Relaxed structures: Au2InBi2

Hydrostatic pressure was applied to Au2InBi2. The atoms and the lattice relaxed at each pressure.

Au2InBi2 (P63/mmc), unstable to distortion according to a learned potential, relaxed in PBEsol (GPAW):
{"group": "P6_3/mmc", "cell": {"a": 4.716, "c": 13.32}, "sites": [["Au", "4f", "1/3", "2/3", 0.1475], ["Bi", "4f", "1/3", "2/3", 0.5776], ["In", "2b", 0, 0, 0.25]]}

Au2InBi2 (P63/mmc), unstable to distortion according to a learned potential, relaxed in MS-B86bl (VASP):
{"group": "P6_3/mmc", "cell": {"a": 4.743, "c": 13.299}, "sites": [["Au", "4f", "1/3", "2/3", 0.1477], ["Bi", "4f", "1/3", "2/3", 0.5776], ["In", "2b", 0, 0, 0.25]]}

Au2InBi2 (P63/mmc), at 2 GPa, relaxed in r2SCAN (VASP):
{"group": "P6_3/mmc", "cell": {"a": 4.705, "c": 13.378}, "sites": [["Au", "4f", "1/3", "2/3", 0.1484], ["Bi", "4f", "1/3", "2/3", 0.577], ["In", "2b", 0, 0, 0.25]]}

Au2InBi2 (P63/mmc), at 2 GPa, relaxed in PBEsol (GPAW):
{"group": "P6_3/mmc", "cell": {"a": 4.675, "c": 13.234}, "sites": [["Au", "4f", "1/3", "2/3", 0.1475], ["Bi", "4f", "1/3", "2/3", 0.5778], ["In", "2b", 0, 0, 0.25]]}

Au2InBi2 (P63/mmc), at 2 GPa, relaxed in MS-B86bl (VASP):
{"group": "P6_3/mmc", "cell": {"a": 4.698, "c": 13.219}, "sites": [["Au", "4f", "1/3", "2/3", 0.1477], ["Bi", "4f", "1/3", "2/3", 0.5779], ["In", "2b", 0, 0, 0.25]]}

Au2InBi2 (P63/mmc), at 4 GPa, relaxed in r2SCAN (VASP):
{"group": "P6_3/mmc", "cell": {"a": 4.663, "c": 13.317}, "sites": [["Au", "4f", "1/3", "2/3", 0.1485], ["Bi", "4f", "1/3", "2/3", 0.5772], ["In", "2b", 0, 0, 0.25]]}

Au2InBi2 (P63/mmc), at 4 GPa, relaxed in PBEsol (GPAW):
{"group": "P6_3/mmc", "cell": {"a": 4.64, "c": 13.153}, "sites": [["Au", "4f", "1/3", "2/3", 0.1474], ["Bi", "4f", "1/3", "2/3", 0.5779], ["In", "2b", 0, 0, 0.25]]}

Au2InBi2 (P63/mmc), at 4 GPa, relaxed in MS-B86bl (VASP):
{"group": "P6_3/mmc", "cell": {"a": 4.662, "c": 13.119}, "sites": [["Au", "4f", "1/3", "2/3", 0.1475], ["Bi", "4f", "1/3", "2/3", 0.5782], ["In", "2b", 0, 0, 0.25]]}

Au2InBi2 (P63/mmc), at 6 GPa, relaxed in r2SCAN (VASP):
{"group": "P6_3/mmc", "cell": {"a": 4.632, "c": 13.225}, "sites": [["Au", "4f", "1/3", "2/3", 0.1483], ["Bi", "4f", "1/3", "2/3", 0.5774], ["In", "2b", 0, 0, 0.25]]}

Au2InBi2 (P63/mmc), at 6 GPa, relaxed in PBEsol (GPAW):
{"group": "P6_3/mmc", "cell": {"a": 4.61, "c": 13.073}, "sites": [["Au", "4f", "1/3", "2/3", 0.1473], ["Bi", "4f", "1/3", "2/3", 0.578], ["In", "2b", 0, 0, 0.25]]}

Au2InBi2 (P63/mmc), at 6 GPa, relaxed in MS-B86bl (VASP):
{"group": "P6_3/mmc", "cell": {"a": 4.631, "c": 13.03}, "sites": [["Au", "4f", "1/3", "2/3", 0.1474], ["Bi", "4f", "1/3", "2/3", 0.5785], ["In", "2b", 0, 0, 0.25]]}

Au2InBi2 (P63/mmc), at 8 GPa, relaxed in r2SCAN (VASP):
{"group": "P6_3/mmc", "cell": {"a": 4.605, "c": 13.142}, "sites": [["Au", "4f", "1/3", "2/3", 0.1481], ["Bi", "4f", "1/3", "2/3", 0.5776], ["In", "2b", 0, 0, 0.25]]}

Au2InBi2 (P63/mmc), at 8 GPa, relaxed in PBEsol (GPAW):
{"group": "P6_3/mmc", "cell": {"a": 4.581, "c": 13.008}, "sites": [["Au", "4f", "1/3", "2/3", 0.1473], ["Bi", "4f", "1/3", "2/3", 0.5781], ["In", "2b", 0, 0, 0.25]]}

Au2InBi2 (P63/mmc), at 8 GPa, relaxed in MS-B86bl (VASP):
{"group": "P6_3/mmc", "cell": {"a": 4.604, "c": 12.946}, "sites": [["Au", "4f", "1/3", "2/3", 0.1472], ["Bi", "4f", "1/3", "2/3", 0.5787], ["In", "2b", 0, 0, 0.25]]}
